Relaxed point defects in Zr5Y2O13 (R3)

Each is one defect in a periodic cell, named by the atoms that it adds and removes. Nearby atoms may have rearranged, and its site needn't be the most stable one. Unless it was free, the lattice is the bulk crystal's, which may come from another functional.

One O vacancy (O51Y8Zr20), loosely relaxed in r2SCAN:
79
Lattice="-4.8604 -8.4185 0 -9.7208 0 0 0 -5.6123 -11.8329" pbc="T T T"
Zr -10.865 -12.818 -11.699
Zr -7.771 -11.419 -11.694
Zr -10.527 -9.447 -11.698
O -8.847 -13.191 -11.186
O -11.862 -11 -11.179
O -8.451 -9.484 -11.176
O -4.86 -8.423 -11.14
O -5.808 -12.342 -10.871
O -10.681 -7.287 -10.864
O -7.785 -5.612 -10.863
O -4.269 -10.514 -9.569
O -6.969 -7.876 -9.572
O -3.335 -6.862 -9.576
O -10.81 -12.724 -9.492
O -7.877 -11.424 -9.492
O -10.47 -9.532 -9.493
Zr -3.946 -4.967 -8.95
Zr -12.047 -10.936 -8.945
Zr -8.304 -9.352 -8.947
Y -4.859 -8.417 -8.874
Zr -5.737 -11.823 -8.786
Zr -11.188 -7.478 -8.785
Zr -7.365 -5.953 -8.785
O -9.125 -7.314 -8.395
O -1.759 -5.277 -8.405
O -8.543 -4.248 -8.393
O -6.426 -9.921 -7.999
O -12.493 -9.023 -7.998
O -5.372 -6.309 -7.996
O -11.438 -11.332 -7.064
O -8.953 -9.683 -7.063
O -3.901 -4.242 -7.067
O -11.254 -7.313 -6.647
O -7.478 -6.091 -6.647
O -0.705 -3.433 -6.647
O -4.859 -8.42 -6.451
Y -9.124 -7.621 -5.982
Y -2.034 -5.122 -5.979
Y -8.276 -4.093 -5.98
Zr -9.718 -11.226 -5.939
Zr -6.034 -10.046 -5.772
Zr -12.582 -8.625 -5.771
Zr -5.679 -6.587 -5.768
O -13.68 -10.416 -5.202
O -7.037 -8.198 -5.201
O -3.577 -6.642 -5.201
O -9.718 -5.612 -5.233
O -10.688 -9.524 -4.975
O -5.847 -4.498 -4.974
O -2.902 -2.818 -4.973
O -5.949 -9.955 -3.564
O -12.706 -8.595 -3.564
O -9.166 -7.71 -3.65
O -5.641 -6.709 -3.563
O -2.089 -5.047 -3.646
O -8.182 -4.085 -3.648
Zr -7.217 -8.136 -3.021
Zr -3.435 -6.519 -3.022
Y -9.717 -5.614 -2.986
Zr -8.785 -2.182 -3.022
Zr -10.61 -9.006 -2.852
Zr -6.336 -4.689 -2.851
Zr -2.49 -3.147 -2.852
O -4.266 -4.499 -2.506
O -6.618 -2.476 -2.512
O -3.689 -1.446 -2.506
O -11.26 -7.057 -2.032
O -7.7 -6.231 -2.032
O -10.195 -3.554 -2.035
O -6.583 -8.551 -1.151
O -4.109 -6.864 -1.155
O -8.74 -1.423 -1.155
O -6.384 -4.508 -0.751
O -2.624 -3.272 -0.747
O -5.573 -0.643 -0.748
Y -4.267 -4.813 -0.061
Y -6.889 -2.326 -0.064
Y -3.43 -1.291 -0.065
Zr -4.861 -8.421 -0.021

One O vacancy (O51Y8Zr20, charge -2), relaxed in r2SCAN:
79
Lattice="-4.8604 -8.4185 0 -9.7208 0 0 0 -5.6123 -11.8329" pbc="T T T"
Zr -10.887 -12.84 -11.697
Zr -7.721 -11.424 -11.693
Zr -10.528 -9.362 -11.695
O -8.812 -13.23 -11.134
O -11.904 -10.988 -11.128
O -8.409 -9.443 -11.115
O -4.864 -8.43 -11.132
O -5.79 -12.293 -10.878
O -10.683 -7.313 -10.901
O -7.759 -5.609 -10.88
O -3.333 -6.888 -9.562
O -10.802 -12.716 -9.494
O -7.866 -11.426 -9.498
O -4.264 -10.478 -9.507
O -10.468 -9.541 -9.507
O -6.948 -7.84 -9.54
Zr -12.033 -10.918 -8.937
Zr -8.295 -9.329 -8.934
Zr -3.933 -4.983 -8.945
Zr -5.744 -11.814 -8.762
Y -4.852 -8.404 -8.83
Zr -11.197 -7.489 -8.761
Zr -7.358 -5.938 -8.763
O -9.142 -7.315 -8.375
O -1.733 -5.294 -8.414
O -8.559 -4.251 -8.416
O -6.444 -9.912 -7.999
O -5.365 -6.285 -7.997
O -12.412 -8.974 -7.909
O -11.421 -11.39 -7.094
O -9.005 -9.686 -7.086
O -3.851 -4.224 -7.084
O -7.487 -6.094 -6.663
O -0.721 -3.434 -6.654
O -4.875 -8.423 -6.451
Y -2.006 -5.199 -5.98
Y -8.267 -4.081 -5.977
Y -9.22 -7.653 -5.917
Zr -4.833 -2.834 -5.94
Zr -5.713 -6.625 -5.759
Zr -6.003 -10.039 -5.741
Zr -12.499 -8.537 -5.702
O -3.65 -6.571 -5.291
O -9.688 -5.61 -5.286
O -13.706 -10.453 -5.185
O -7.071 -8.223 -5.21
O -10.698 -9.602 -4.979
O -5.857 -4.487 -4.978
O -2.939 -2.763 -4.96
O -2.078 -4.982 -3.688
O -8.19 -4.13 -3.652
O -5.965 -9.934 -3.561
O -9.114 -7.691 -3.609
O -5.644 -6.713 -3.604
O -12.904 -8.684 -3.482
Zr -3.362 -6.568 -3.127
Zr -7.2 -8.14 -3.016
Y -9.755 -5.632 -2.993
Zr -8.788 -2.213 -3.019
Zr -10.712 -8.909 -2.948
Zr -6.32 -4.694 -2.865
Zr -2.513 -3.122 -2.86
O -4.261 -4.489 -2.502
O -6.653 -2.476 -2.492
O -3.681 -1.43 -2.48
O -10.235 -3.517 -2.061
O -11.33 -7.037 -1.977
O -7.628 -6.23 -2.046
O -4.128 -6.881 -1.19
O -6.592 -8.536 -1.121
O -8.773 -1.474 -1.106
O -5.591 -0.616 -0.752
O -6.381 -4.504 -0.735
O -2.625 -3.275 -0.727
O -9.701 -5.596 -0.518
Zr -4.838 -8.403 -0.059
Y -4.255 -4.831 -0.072
Y -6.881 -2.311 -0.074
Y -3.453 -1.289 -0.083

One O vacancy (O51Y8Zr20, charge -4), loosely relaxed in r2SCAN:
79
Lattice="-4.8604 -8.4185 0 -9.7208 0 0 0 -5.6123 -11.8329" pbc="T T T"
Zr -10.85 -12.847 -11.693
Zr -7.745 -11.388 -11.676
Zr -10.629 -9.343 -11.537
O -8.78 -13.222 -11.151
O -11.938 -11.096 -11.159
O -4.895 -8.411 -11.152
O -8.39 -9.429 -11.093
O -5.81 -12.325 -10.896
O -10.593 -7.274 -10.885
O -7.757 -5.63 -10.896
O -3.371 -6.84 -9.552
O -10.791 -12.762 -9.514
O -7.84 -11.431 -9.485
O -4.353 -10.51 -9.543
O -6.905 -7.816 -9.547
O -10.273 -9.697 -9.396
Zr -12.051 -10.827 -9.014
Zr -8.259 -9.299 -8.902
Y -4.808 -8.423 -8.862
Zr -11.241 -7.634 -8.85
Zr -3.936 -4.968 -8.936
Zr -5.763 -11.842 -8.766
Zr -7.346 -5.923 -8.767
O -9.121 -7.352 -8.359
O -1.739 -5.305 -8.42
O -8.564 -4.256 -8.429
O -6.421 -9.906 -7.973
O -5.36 -6.282 -7.958
O -12.442 -9.044 -7.811
O -11.398 -11.394 -7.118
O -3.834 -4.224 -7.07
O -8.937 -9.681 -7.025
O -7.497 -6.085 -6.666
O -0.723 -3.445 -6.656
O -4.886 -8.416 -6.434
Zr -9.722 -11.247 -5.969
Y -1.998 -5.226 -6.006
Y -8.264 -4.064 -6.009
Y -9.234 -7.646 -5.94
Zr -6.028 -10.044 -5.759
Zr -5.726 -6.623 -5.764
Zr -12.516 -8.529 -5.697
O -3.662 -6.554 -5.286
O -9.683 -5.6 -5.288
O -13.726 -10.463 -5.187
O -7.087 -8.209 -5.207
O -10.705 -9.604 -4.972
O -5.869 -4.49 -4.984
O -2.927 -2.758 -4.966
O -2.075 -4.985 -3.697
O -8.185 -4.135 -3.66
O -5.967 -9.906 -3.572
O -9.126 -7.675 -3.611
O -5.653 -6.714 -3.599
O -12.912 -8.678 -3.487
Zr -3.364 -6.557 -3.131
Zr -10.714 -8.904 -2.951
Zr -7.215 -8.141 -3.011
Y -9.76 -5.611 -2.976
Zr -8.807 -2.217 -3.021
Zr -6.321 -4.696 -2.863
Zr -2.496 -3.112 -2.879
O -4.273 -4.485 -2.543
O -6.658 -2.478 -2.5
O -3.682 -1.419 -2.502
O -10.243 -3.495 -2.094
O -11.332 -7.038 -1.983
O -7.636 -6.233 -2.036
O -4.137 -6.85 -1.205
O -6.58 -8.572 -1.135
O -8.756 -1.432 -1.142
O -2.66 -3.289 -0.792
O -5.573 -0.622 -0.768
O -6.378 -4.5 -0.741
O -9.715 -5.578 -0.501
Zr -4.83 -8.376 -0.062
Y -4.241 -4.794 -0.057
Y -6.907 -2.291 -0.075
Y -3.425 -1.327 -0.04

One O vacancy (O51Y8Zr20, charge -3, atomic moments summing to 0.7 μB), loosely relaxed in r2SCAN:
79
Lattice="-4.8604 -8.4185 0 -9.7208 0 0 0 -5.6123 -11.8329" pbc="T T T"
Zr -10.871 -12.845 -11.69
Zr -7.74 -11.404 -11.68
Zr -10.591 -9.35 -11.601
O -8.799 -13.229 -11.139
O -11.929 -11.052 -11.134
O -8.399 -9.44 -11.098
O -4.883 -8.424 -11.136
O -5.8 -12.305 -10.886
O -10.62 -7.288 -10.881
O -7.763 -5.62 -10.882
O -3.357 -6.868 -9.558
O -10.798 -12.742 -9.499
O -7.853 -11.434 -9.485
O -4.31 -10.492 -9.52
O -6.931 -7.83 -9.539
O -10.345 -9.638 -9.426
Zr -12.046 -10.879 -8.97
Zr -8.278 -9.319 -8.911
Zr -3.936 -4.98 -8.937
Zr -5.755 -11.831 -8.762
Y -4.841 -8.413 -8.838
Zr -11.22 -7.563 -8.81
Zr -7.356 -5.933 -8.76
O -9.135 -7.336 -8.36
O -1.735 -5.307 -8.418
O -8.56 -4.25 -8.419
O -6.431 -9.914 -7.981
O -5.366 -6.288 -7.974
O -12.429 -9.013 -7.863
O -11.41 -11.395 -7.104
O -3.844 -4.23 -7.072
O -8.961 -9.688 -7.043
O -7.494 -6.091 -6.661
O -0.726 -3.447 -6.652
O -4.883 -8.423 -6.441
Y -2.002 -5.222 -5.991
Y -8.267 -4.076 -5.987
Zr -4.847 -2.836 -5.951
Y -9.23 -7.654 -5.924
Zr -5.723 -6.629 -5.758
Zr -6.02 -10.048 -5.746
Zr -12.51 -8.537 -5.699
O -3.66 -6.567 -5.286
O -9.686 -5.608 -5.281
O -13.72 -10.462 -5.184
O -7.081 -8.219 -5.205
O -10.704 -9.604 -4.976
O -5.869 -4.49 -4.977
O -2.936 -2.761 -4.959
O -2.079 -4.985 -3.691
O -8.194 -4.134 -3.65
O -5.971 -9.923 -3.562
O -9.124 -7.685 -3.605
O -5.653 -6.715 -3.599
O -12.91 -8.683 -3.485
Zr -3.366 -6.565 -3.128
Zr -7.211 -8.143 -3.01
Y -9.762 -5.622 -2.976
Zr -8.805 -2.217 -3.015
Zr -10.719 -8.909 -2.949
Zr -6.325 -4.697 -2.862
Zr -2.506 -3.121 -2.864
O -4.27 -4.491 -2.521
O -6.659 -2.478 -2.495
O -3.686 -1.426 -2.487
O -10.246 -3.505 -2.064
O -11.335 -7.041 -1.977
O -7.636 -6.234 -2.036
O -4.135 -6.865 -1.197
O -6.59 -8.56 -1.123
O -8.764 -1.449 -1.123
O -2.656 -3.284 -0.759
O -5.587 -0.622 -0.758
O -6.383 -4.502 -0.738
O -9.716 -5.588 -0.501
Zr -4.835 -8.388 -0.058
Y -4.256 -4.817 -0.065
Y -6.9 -2.305 -0.072
Y -3.455 -1.306 -0.07

One O vacancy (O51Y8Zr20, charge -1, atomic moments summing to 0.6 μB), relaxed in r2SCAN:
79
Lattice="-4.8604 -8.4185 0 -9.7208 0 0 0 -5.6123 -11.8329" pbc="T T T"
Zr -10.898 -12.843 -11.696
Zr -7.722 -11.43 -11.692
Zr -10.532 -9.374 -11.692
O -8.826 -13.23 -11.136
O -11.905 -10.995 -11.133
O -8.419 -9.449 -11.123
O -4.867 -8.425 -11.132
O -5.802 -12.305 -10.879
O -10.679 -7.31 -10.908
O -7.759 -5.618 -10.884
O -3.331 -6.887 -9.563
O -10.81 -12.721 -9.499
O -7.868 -11.426 -9.501
O -4.267 -10.483 -9.513
O -10.474 -9.538 -9.508
O -6.957 -7.847 -9.543
Zr -3.937 -4.983 -8.95
Zr -12.039 -10.925 -8.939
Zr -8.298 -9.337 -8.939
Zr -5.745 -11.816 -8.768
Y -4.857 -8.405 -8.839
Zr -11.2 -7.488 -8.757
Zr -7.362 -5.942 -8.765
O -9.143 -7.314 -8.37
O -1.747 -5.29 -8.399
O -8.559 -4.254 -8.417
O -6.442 -9.913 -7.998
O -5.369 -6.288 -7.997
O -12.421 -8.978 -7.918
O -11.435 -11.381 -7.079
O -8.993 -9.689 -7.08
O -3.877 -4.225 -7.086
O -7.486 -6.089 -6.652
O -0.711 -3.429 -6.656
O -4.867 -8.413 -6.452
Y -2.034 -5.138 -5.979
Y -8.289 -4.09 -5.981
Y -9.187 -7.643 -5.949
Zr -4.847 -2.826 -5.944
Zr -6.007 -10.032 -5.753
Zr -5.696 -6.608 -5.766
Zr -12.513 -8.557 -5.74
O -3.603 -6.596 -5.259
O -9.732 -5.629 -5.273
O -13.7 -10.441 -5.195
O -7.066 -8.21 -5.213
O -10.68 -9.572 -4.974
O -5.841 -4.499 -4.971
O -2.918 -2.806 -4.966
O -2.083 -5.028 -3.651
O -8.192 -4.114 -3.657
O -5.964 -9.928 -3.57
O -9.145 -7.695 -3.62
O -5.627 -6.725 -3.597
O -12.821 -8.654 -3.51
Zr -3.407 -6.551 -3.073
Zr -7.208 -8.137 -3.026
Y -9.732 -5.618 -2.967
Zr -8.791 -2.193 -3.035
Zr -10.66 -8.97 -2.904
Zr -6.324 -4.691 -2.866
Zr -2.505 -3.133 -2.863
O -4.264 -4.5 -2.496
O -6.634 -2.482 -2.503
O -3.693 -1.44 -2.491
O -7.629 -6.23 -2.064
O -10.229 -3.504 -2.07
O -11.313 -7.079 -2.034
O -4.122 -6.872 -1.175
O -6.591 -8.536 -1.135
O -8.755 -1.446 -1.134
O -6.388 -4.508 -0.737
O -2.624 -3.279 -0.733
O -5.581 -0.624 -0.75
O -9.711 -5.606 -0.533
Y -4.263 -4.821 -0.058
Y -6.889 -2.315 -0.062
Y -3.44 -1.293 -0.069
Zr -4.849 -8.42 -0.049

One O vacancy (O51Y8Zr20, charge +1, atomic moments summing to 0.6 μB), loosely relaxed in r2SCAN:
79
Lattice="-4.8604 -8.4185 0 -9.7208 0 0 0 -5.6123 -11.8329" pbc="T T T"
Zr -10.915 -12.877 -11.719
Zr -7.742 -11.461 -11.71
Zr -10.56 -9.43 -11.715
O -11.918 -11.028 -11.17
O -4.878 -8.454 -11.161
O -8.843 -13.256 -11.137
O -8.467 -9.485 -11.134
O -5.79 -12.305 -10.876
O -10.719 -7.331 -10.947
O -7.775 -5.62 -10.891
O -6.971 -7.891 -9.593
O -3.35 -6.912 -9.56
O -10.825 -12.728 -9.491
O -7.879 -11.45 -9.512
O -4.242 -10.477 -9.472
O -10.528 -9.533 -9.467
Zr -12.044 -11.012 -8.994
Zr -8.319 -9.373 -8.96
Zr -3.944 -4.999 -8.966
Y -4.907 -8.41 -8.915
Zr -11.173 -7.451 -8.871
Zr -5.753 -11.819 -8.782
Zr -7.39 -5.991 -8.789
O -9.112 -7.314 -8.419
O -1.776 -5.288 -8.405
O -8.546 -4.278 -8.41
O -6.458 -9.927 -8.016
O -5.397 -6.33 -8.02
O -8.978 -9.706 -7.078
O -3.973 -4.249 -7.086
O -11.6 -11.055 -7.017
O -11.345 -7.585 -6.793
O -7.488 -6.102 -6.655
O -0.729 -3.445 -6.663
O -4.773 -8.481 -6.537
Zr -9.754 -11.221 -5.955
Y -9.157 -7.657 -6.009
Y -2.093 -5.106 -5.98
Y -8.321 -4.131 -5.993
Zr -6.043 -10.051 -5.792
Zr -5.665 -6.61 -5.82
Zr -12.579 -8.722 -5.647
O -7.018 -8.211 -5.271
O -9.805 -5.677 -5.299
O -13.729 -10.461 -5.175
O -3.551 -6.679 -5.212
O -5.891 -4.503 -5.037
O -2.937 -2.858 -4.998
O -10.663 -9.547 -4.916
O -9.15 -7.724 -3.667
O -8.222 -4.13 -3.674
O -5.99 -9.953 -3.593
O -12.75 -8.645 -3.566
O -5.626 -6.728 -3.625
O -2.1 -5.058 -3.647
Zr -7.206 -8.139 -3.051
Zr -3.451 -6.527 -3.046
Y -9.736 -5.65 -2.976
Zr -8.822 -2.226 -3.018
Zr -6.354 -4.709 -2.886
Zr -2.514 -3.155 -2.871
Zr -10.593 -9.043 -2.84
O -4.29 -4.52 -2.522
O -6.651 -2.508 -2.514
O -3.705 -1.457 -2.493
O -11.306 -7.141 -2.084
O -7.642 -6.25 -2.098
O -10.236 -3.52 -2.068
O -6.602 -8.529 -1.155
O -4.128 -6.879 -1.174
O -8.756 -1.437 -1.156
O -6.415 -4.536 -0.756
O -2.642 -3.308 -0.758
O -5.586 -0.667 -0.73
O -9.728 -5.646 -0.561
Zr -4.86 -8.421 -0.073
Y -4.288 -4.832 -0.067
Y -6.915 -2.36 -0.079
Y -3.435 -1.317 -0.077

One O vacancy (O103Y16Zr40, charge +2), loosely relaxed in r2SCAN:
159
Lattice="0 11.2247 5.9165 9.7208 -5.6123 5.9165 9.7208 5.6123 -5.9165" pbc="T T T"
Zr 8.248 3.722 -2.864
Zr 12.096 5.281 -2.865
Zr 8.822 7.834 -2.864
O 10.328 3.897 -2.486
O 7.933 5.946 -2.485
O 10.905 6.996 -2.486
O 6.939 2.179 -2.068
O 14.088 4.919 -2.068
O 8.139 9.74 -2.068
O 10.578 1.511 -1.131
O 5.741 6.923 -1.131
O 12.846 8.406 -1.131
O 8.199 3.893 -0.742
O 11.973 5.154 -0.742
O 8.994 7.792 -0.742
O 4.858 2.826 -0.534
O 14.567 2.793 -0.534
O 9.741 11.218 -0.534
Y 10.337 3.605 -0.101
Y 7.676 6.084 -0.101
Y 11.153 7.15 -0.1
Zr 9.727 0.051 -0.007
Zr 4.903 8.389 -0.006
Zr 14.535 8.398 -0.006
Zr 6.849 2.609 0.147
Zr 13.76 4.626 0.146
Zr 8.557 9.602 0.146
Zr 3.677 1.213 0.164
Zr 13.368 1.175 0.151
Zr 16.555 2.577 0.164
Zr 4.055 4.674 0.151
Zr 11.742 10.99 0.151
Zr 8.934 13.048 0.164
O 9.722 5.613 0.617
O 5.751 0.844 0.741
O 15.425 0.784 0.715
O 2.689 3.087 0.714
O 12.404 3.05 0.711
O 6.162 4.572 0.711
O 15.837 4.559 0.74
O 10.6 9.216 0.711
O 7.577 11.435 0.74
O 11.051 12.967 0.714
O 8.754 1.682 0.948
O 13.609 6.741 0.948
O 6.801 8.416 0.948
O 1.948 0.014 0.954
O 11.649 0.018 0.99
O 18.456 1.679 0.954
O 3.912 6.742 0.989
O 13.604 10.08 0.989
O 8.76 15.144 0.954
O 10.299 3.498 2.222
O 7.603 6.171 2.222
O 11.264 7.17 2.222
O 6.398 -1.264 2.296
O 16.107 -1.29 2.278
O 0.552 3.535 2.277
O 17.34 6.172 2.296
O 5.428 11.93 2.296
O 12.507 14.593 2.277
O 3.759 1.326 2.356
O 13.46 1.356 2.388
O 16.415 2.592 2.356
O 6.767 2.652 2.385
O 4.166 4.503 2.388
O 13.763 4.535 2.384
O 8.635 9.651 2.385
O 11.54 10.98 2.387
O 8.991 12.92 2.356
Y 9.722 5.613 2.789
Zr 5.785 0.639 2.907
Zr 15.481 0.608 2.872
Zr 2.507 3.128 2.872
Zr 12.214 3.099 2.906
Zr 6.299 4.711 2.906
Zr 15.998 4.69 2.907
Zr 10.653 9.029 2.906
Zr 7.382 11.509 2.907
Zr 11.177 13.103 2.872
Zr 8.248 -1.848 3.124
Zr 12.025 -0.372 3.073
Zr 8.84 2.222 3.066
Zr 13.098 6.545 3.067
Zr 3.387 6.612 3.073
Zr 7.227 8.071 3.067
Zr 16.919 8.066 3.125
Zr 3.998 10.62 3.124
Zr 13.754 10.6 3.073
O 7.953 0.338 3.439
O 15.175 6.718 3.439
O 6.038 9.783 3.439
O 10.318 -1.642 3.486
O 10.895 1.4 3.475
O 5.486 6.702 3.475
O 3.143 8.724 3.486
O 12.784 8.736 3.474
O 15.706 9.756 3.487
O 14.007 -0.738 3.781
O 2.08 5.078 3.779
O 13.079 12.499 3.78
O 6.959 -3.419 3.876
O 8.291 4.214 3.865
O 11.648 5.073 3.865
O 9.227 7.55 3.867
O 18.924 7.736 3.875
O 3.281 12.521 3.875
O 10.468 -4.061 4.756
O 5.811 1.396 4.781
O 15.328 4.335 4.781
O 0.97 9.803 4.756
O 8.025 11.107 4.781
O 17.727 11.096 4.756
O 12.722 2.968 4.943
O 5.932 4.337 4.944
O 10.515 9.537 4.941
O 8.176 -1.703 5.234
O 11.974 -0.383 5.221
O 8.892 2.157 5.179
O 13.129 6.623 5.179
O 3.402 6.661 5.221
O 16.83 7.932 5.234
O 7.142 8.059 5.178
O 4.159 10.61 5.234
O 13.789 10.562 5.221
Y 11.045 1.579 5.847
Y 5.565 6.484 5.847
Y 12.554 8.776 5.847
Y 10.33 -1.972 5.86
Y 7.653 0.45 5.885
Y 15.226 6.402 5.885
Y 2.849 8.879 5.86
Y 15.987 9.931 5.861
Y 6.286 9.986 5.885
Zr 8.158 3.93 6.003
Zr 11.959 5.101 6.004
Zr 9.044 7.804 6.005
O 10.36 3.856 6.441
O 7.88 5.939 6.442
O 10.925 7.046 6.442
O 9.703 0.019 6.612
O 4.886 8.426 6.613
O 14.576 8.394 6.613
O 6.742 2.739 6.935
O 13.699 4.47 6.935
O 8.723 9.628 6.934
O 11.221 1.672 8.132
O 5.559 6.285 8.132
O 12.386 8.883 8.132
O 8.528 4.088 8.264
O 11.638 5.341 8.265
O 8.998 7.408 8.265
Zr 10.551 3.51 8.79
Zr 7.485 5.945 8.791
Zr 11.128 7.384 8.791
Y 9.718 0.033 8.878
Y 4.891 8.406 8.878
Y 14.556 8.4 8.878
Zr 9.722 5.613 11.83
